Relaxed surfaces of FeNbO4 (P2/c)

Miller indices refer to the conventional cell with roughly a = 4.7 Å, b = 5.6 Å, c = 5.0 Å, beta = 90.5°. A slab's termination, or an adsorbate's site, needn't be the most stable one. Unless it was free, the lattice is the bulk crystal's, which may come from another functional.

A (010) slab (8 Fe, 8 Nb and 32 O atoms), relaxed in r2SCAN+U:
48
Lattice="4.9941 0 0 0.0896 9.335 0 0 0 24.7426" pbc="T T F"
O 2.737 1.158 7.394
O 4.799 3.509 7.394
O 2.781 5.826 7.394
O 4.844 8.177 7.394
Fe 1.249 0 7.919
Fe 1.293 4.668 7.919
Nb 3.768 2.334 8.423
Nb 3.813 7.001 8.423
O 0.346 1.264 8.954
O 2.196 3.404 8.954
O 0.391 5.931 8.954
O 2.241 8.071 8.954
O 2.869 1.283 10.177
O 4.667 3.384 10.177
O 2.914 5.951 10.177
O 4.711 8.052 10.177
Nb 1.271 2.334 10.631
Nb 1.316 7.001 10.631
Fe 3.746 0 11.379
Fe 3.79 4.668 11.379
O 0.419 1.081 11.742
O 2.123 3.587 11.742
O 0.464 5.748 11.742
O 2.168 8.254 11.742
O 2.916 1.081 13.001
O 4.62 3.587 13.001
O 2.961 5.748 13.001
O 4.665 8.254 13.001
Fe 1.249 0 13.363
Fe 1.293 4.668 13.363
Nb 3.768 2.334 14.111
Nb 3.813 7.001 14.111
O 0.372 1.283 14.566
O 2.17 3.384 14.566
O 0.417 5.951 14.566
O 2.214 8.052 14.566
O 2.843 1.264 15.788
O 4.693 3.404 15.788
O 2.888 5.931 15.788
O 4.738 8.071 15.788
Nb 1.271 2.334 16.32
Nb 1.316 7.001 16.32
Fe 3.746 0 16.823
Fe 3.79 4.668 16.823
O 0.24 1.158 17.349
O 2.302 3.509 17.349
O 0.284 5.826 17.349
O 2.347 8.177 17.349

A (111) slab (16 Fe, 16 Nb and 64 O atoms), relaxed in r2SCAN+U:
96
Lattice="7.5264 0 0 -0.8393 11.9995 0 0 0 25.9068" pbc="T T F"
O 6.817 0.141 7.467
O 2.634 6.141 7.467
O 0.378 2.509 7.741
O 3.722 8.508 7.741
O -0.135 5.351 7.777
O 3.209 11.351 7.777
O 5.12 2.23 8.327
O 0.937 8.23 8.327
Fe 6.506 3.727 8.359
O 4.762 4.848 8.425
Fe 2.324 9.727 8.359
O 0.579 10.848 8.425
Nb 0.902 0.895 8.484
Nb 4.246 6.894 8.484
Nb 5.362 0.299 8.592
Nb 1.179 6.299 8.593
Fe 3.588 3.384 8.966
Fe -0.595 9.384 8.966
O 2.578 1.622 9.168
O 5.922 7.622 9.168
O 1.969 4.438 9.468
O 5.312 10.437 9.468
O 7.284 0.926 9.914
O 3.101 6.926 9.914
O 6.855 3.795 10.278
O 2.672 9.794 10.277
O 4.659 0.24 10.537
O 0.476 6.24 10.537
O 4.139 3.133 10.817
O -0.043 9.133 10.817
Fe 3.216 1.365 11.192
Nb 1.175 4.382 11.24
Fe 6.56 7.365 11.192
Nb 4.519 10.382 11.24
O 5.215 5.88 11.377
O 1.033 11.88 11.377
O 1.474 2.527 11.561
O 4.817 8.527 11.561
Nb 5.561 4.065 11.737
Nb 1.378 10.065 11.737
Fe 0.165 1.033 11.823
Fe 3.509 7.033 11.823
O 2.571 5.246 12.181
O 5.914 11.246 12.181
O 6.169 2.094 12.421
O 1.987 8.094 12.422
O -0.203 4.55 12.713
O 3.141 10.55 12.713
O 3.547 1.45 13.194
O 6.89 7.449 13.194
O 4.7 3.906 13.485
O 0.518 9.905 13.485
O 0.773 0.754 13.726
O 4.116 6.754 13.726
Fe 3.178 4.966 14.083
Fe 6.522 10.966 14.083
Nb 5.309 1.935 14.17
Nb 1.126 7.934 14.17
O 1.87 3.472 14.346
O 5.213 9.472 14.346
O 5.654 0.12 14.529
O 1.472 6.12 14.529
Nb 2.168 1.618 14.666
Fe 0.127 4.635 14.715
Nb 5.512 7.618 14.666
Fe 3.471 10.635 14.715
O 6.73 2.867 15.09
O 2.548 8.867 15.09
O 6.211 5.76 15.37
O 2.029 11.76 15.37
O 4.015 2.205 15.629
O -0.168 8.205 15.629
O 3.586 5.074 15.992
O -0.597 11.074 15.993
O 1.375 1.562 16.439
O 4.718 7.562 16.439
O 0.766 4.377 16.739
O 4.109 10.377 16.739
Fe 7.282 2.616 16.941
Fe 3.099 8.615 16.941
Nb 5.508 5.701 17.314
Nb 1.325 11.701 17.314
Nb 2.442 5.105 17.423
Nb 5.785 11.105 17.423
O 6.108 1.152 17.482
Fe 4.363 2.273 17.548
O 1.926 7.152 17.482
Fe 0.181 8.273 17.548
O 5.75 3.769 17.58
O 1.567 9.769 17.58
O 3.478 0.648 18.13
O 6.822 6.648 18.13
O 2.965 3.491 18.166
O 6.309 9.491 18.166
O 4.053 5.858 18.439
O -0.13 11.858 18.44

A (011) slab (12 Fe, 12 Nb and 48 O atoms), relaxed in r2SCAN+U:
72
Lattice="7.5264 0 0 0.0595 9.3353 0 0 0 25.7162" pbc="T T F"
O 6.305 1.297 7.443
O 6.334 5.965 7.443
O 1.536 3.463 7.829
O 1.566 8.131 7.829
Fe 0.08 0.036 7.916
Fe 0.109 4.704 7.916
O 3.603 1.539 8.239
O 3.633 6.207 8.239
Nb 5.345 2.132 8.845
Nb 5.375 6.799 8.845
O 6.594 3.601 9.019
O 6.624 8.268 9.019
Nb 2.231 2.467 9.222
Nb 2.261 7.134 9.222
O 0.85 1.059 9.318
O 0.88 5.727 9.318
O 3.953 3.451 9.764
O 3.983 8.119 9.764
O 5.668 1.061 10.292
O 5.697 5.729 10.292
O 1.392 3.372 10.809
Fe 7.455 4.634 10.809
O 1.422 8.039 10.809
Fe 7.485 9.301 10.809
O 2.881 1.279 11.091
O 2.911 5.946 11.091
Fe 4.327 4.602 11.292
Fe 4.357 9.27 11.292
O 6.085 3.555 11.764
O 6.115 8.223 11.764
O 0.24 1.257 12.185
O 0.27 5.925 12.185
Nb 2.082 2.277 12.528
Nb 2.111 6.945 12.528
O 3.455 3.563 12.729
O 3.485 8.231 12.729
O 4.999 1.051 12.987
O 5.029 5.719 12.987
Nb 6.373 2.337 13.188
Nb 6.403 7.005 13.188
O 0.688 3.357 13.531
O 0.718 8.025 13.531
O 2.37 1.059 13.953
O 2.4 5.727 13.953
Fe 4.128 0.012 14.424
Fe 4.157 4.679 14.424
O 5.574 3.335 14.625
O 5.603 8.003 14.625
O 7.063 1.242 14.908
Fe 1.029 4.648 14.907
O 7.092 5.91 14.908
Fe 1.059 9.315 14.907
O 2.787 3.553 15.425
O 2.817 8.22 15.425
O 4.502 1.163 15.952
O 4.531 5.83 15.952
O 0.078 3.554 16.399
O 0.108 8.222 16.399
Nb 6.224 2.147 16.495
Nb 6.254 6.815 16.495
O 1.86 1.013 16.698
O 1.89 5.681 16.698
Nb 3.11 2.482 16.872
Nb 3.14 7.15 16.872
O 4.852 3.075 17.478
O 4.882 7.742 17.478
Fe 0.849 4.578 17.8
Fe 0.879 9.246 17.801
O 6.918 1.151 17.887
O 6.948 5.818 17.887
O 2.15 3.317 18.273
O 2.18 7.984 18.273
